Relaxed structures: Fm-3m Cu(111) on P21/c Pt5Se4(001)

11 cells of Cu(111) on 2 of Pt5Se4(001), with [2-31] along [100]; the film is strained by +3.5% and −2.5% in the plane and −0.1% along its normal. The learned potential PET-MAD placed the film on the substrate, for up to three pairs of terminations. DFT then relaxed up to 6 Å on each side of the interface, with the rest of the substrate held and the rest of the film rigid, and the same atoms of each slab alone.

The interface (Cu66Pt30Se24), relaxed in r2SCAN+rVV10:
120
Lattice="0 6.6025 0 -9.2729 0 0 0 0 40.32" pbc="T T F"
Pt -8.51 4.37 6.846
Pt -3.874 4.37 6.846
Se -7.114 6.333 6.848
Se -2.478 6.333 6.848
Se -5.275 2.389 6.943
Se -0.639 2.389 6.943
Pt -8.5 1.091 8.493
Pt -3.863 1.091 8.493
Pt -5.467 5.492 8.528
Pt -0.831 5.492 8.528
Pt -6.908 3.248 8.565
Pt -2.272 3.248 8.565
Se -6.805 0.222 10.079
Se -2.169 0.222 10.079
Se -8.661 4.181 10.079
Se -4.024 4.181 10.079
Pt -5.389 2.177 10.404
Pt -0.752 2.177 10.404
Pt -7.71 5.485 12.09
Pt -3.074 5.485 12.09
Se -9.097 0.87 12.401
Se -4.46 0.87 12.401
Se -6.33 3.504 12.467
Se -1.693 3.504 12.467
Pt -7.732 2.211 14.008
Pt -3.096 2.211 14.008
Pt -4.636 4.396 13.985
Pt 0 4.396 13.985
Pt -6.177 6.58 13.963
Pt -1.541 6.58 13.963
Se -7.58 5.288 15.503
Se -2.943 5.288 15.503
Se -4.813 1.319 15.57
Se -0.176 1.319 15.57
Pt -6.199 3.307 15.88
Pt -1.563 3.307 15.88
Pt -8.516 0.012 17.552
Pt -3.884 0.02 17.559
Se -7.13 1.985 17.89
Se -2.483 1.983 17.896
Se -5.233 4.617 17.895
Se -0.622 4.625 17.895
Pt -5.423 1.109 19.444
Pt -0.769 1.098 19.442
Pt -8.484 3.345 19.446
Pt -6.942 5.496 19.392
Pt -2.321 5.521 19.401
Pt -3.831 3.333 19.453
Se -8.601 6.374 20.958
Se -3.949 6.445 20.996
Se -6.778 2.519 21.093
Se -2.163 2.451 21.142
Pt -0.766 4.436 21.265
Pt -5.346 4.47 21.27
Cu -3.12 1.157 23.222
Cu -8.206 6.561 23.34
Cu -5.666 0.534 23.359
Cu -0.596 1.774 23.378
Cu -7.342 2.334 23.394
Cu -4.818 2.966 23.363
Cu -2.292 3.585 23.358
Cu -3.972 5.37 23.356
Cu -1.434 5.942 23.353
Cu -8.985 4.14 23.497
Cu -6.536 4.783 23.474
Cu -4.546 1.481 25.344
Cu -0.347 0.282 25.387
Cu -7.085 0.856 25.389
Cu -2.052 2.065 25.37
Cu -8.762 2.663 25.425
Cu -6.248 3.268 25.433
Cu -3.715 3.884 25.385
Cu -1.204 4.471 25.422
Cu -5.382 5.686 25.427
Cu -2.865 6.292 25.357
Cu -7.925 5.096 25.461
Cu -4.276 0.013 27.429
Cu -1.764 0.601 27.429
Cu -8.501 1.192 27.446
Cu -5.969 1.793 27.432
Cu -3.452 2.4 27.43
Cu -0.926 2.99 27.434
Cu -5.127 4.204 27.444
Cu -2.609 4.809 27.441
Cu -0.087 5.404 27.447
Cu -7.665 3.597 27.462
Cu -6.806 6.008 27.462
Cu -5.708 0.327 29.487
Cu -3.179 0.927 29.487
Cu -0.65 1.528 29.487
Cu -7.394 2.128 29.487
Cu -4.865 2.728 29.487
Cu -2.336 3.328 29.487
Cu -9.08 3.929 29.487
Cu -6.551 4.529 29.487
Cu -4.022 5.129 29.487
Cu -1.493 5.729 29.487
Cu -8.237 6.329 29.487
Cu -0.393 0.066 31.516
Cu -7.137 0.666 31.516
Cu -4.608 1.266 31.516
Cu -2.079 1.866 31.516
Cu -8.823 2.467 31.516
Cu -6.294 3.067 31.516
Cu -3.765 3.667 31.516
Cu -1.236 4.267 31.516
Cu -7.98 4.867 31.516
Cu -5.451 5.468 31.516
Cu -2.922 6.068 31.516
Cu -1.82 0.405 33.535
Cu -8.564 1.005 33.535
Cu -6.035 1.605 33.535
Cu -3.506 2.206 33.535
Cu -0.977 2.806 33.535
Cu -7.721 3.406 33.535
Cu -5.192 4.006 33.535
Cu -2.663 4.607 33.535
Cu -0.134 5.207 33.535
Cu -6.878 5.807 33.535
Cu -4.349 6.407 33.535

The strained slab of Fm-3m Cu(111) alone (Cu66), relaxed in r2SCAN+rVV10:
66
Lattice="0 6.6025 0 -9.2729 0 0 0 0 24" pbc="T T F"
Cu -5.653 0.534 6.941
Cu -3.125 1.134 6.941
Cu -0.595 1.736 6.942
Cu -7.339 2.336 6.941
Cu -4.811 2.935 6.941
Cu -2.282 3.535 6.941
Cu -9.025 4.138 6.94
Cu -6.496 4.737 6.941
Cu -3.968 5.336 6.942
Cu -1.438 5.937 6.941
Cu -8.184 6.536 6.941
Cu -0.335 0.267 8.96
Cu -7.078 0.867 8.959
Cu -4.549 1.469 8.961
Cu -2.019 2.069 8.961
Cu -8.762 2.669 8.96
Cu -6.236 3.27 8.96
Cu -3.706 3.869 8.961
Cu -1.176 4.468 8.96
Cu -7.921 5.071 8.962
Cu -5.391 5.67 8.961
Cu -2.862 6.269 8.961
Cu -4.287 0.004 10.987
Cu -1.758 0.604 10.987
Cu -8.503 1.203 10.985
Cu -5.974 1.804 10.985
Cu -3.445 2.404 10.987
Cu -0.915 3.003 10.986
Cu -7.66 3.605 10.986
Cu -5.132 4.204 10.986
Cu -2.602 4.804 10.986
Cu -0.074 5.404 10.986
Cu -6.816 6.006 10.986
Cu -5.711 0.339 13.012
Cu -3.182 0.939 13.012
Cu -0.653 1.54 13.012
Cu -7.397 2.14 13.012
Cu -4.868 2.74 13.012
Cu -2.339 3.34 13.012
Cu -9.083 3.941 13.012
Cu -6.554 4.541 13.012
Cu -4.025 5.141 13.012
Cu -1.496 5.741 13.012
Cu -8.24 6.341 13.012
Cu -0.397 0.078 15.04
Cu -7.141 0.678 15.04
Cu -4.612 1.278 15.04
Cu -2.083 1.878 15.04
Cu -8.826 2.479 15.04
Cu -6.298 3.079 15.04
Cu -3.768 3.679 15.04
Cu -1.24 4.279 15.04
Cu -7.984 4.88 15.04
Cu -5.454 5.48 15.04
Cu -2.926 6.08 15.04
Cu -1.824 0.417 17.06
Cu -8.568 1.017 17.06
Cu -6.039 1.617 17.06
Cu -3.51 2.218 17.06
Cu -0.981 2.818 17.06
Cu -7.725 3.418 17.06
Cu -5.196 4.018 17.06
Cu -2.667 4.619 17.06
Cu -0.138 5.219 17.06
Cu -6.882 5.819 17.06
Cu -4.353 6.419 17.06
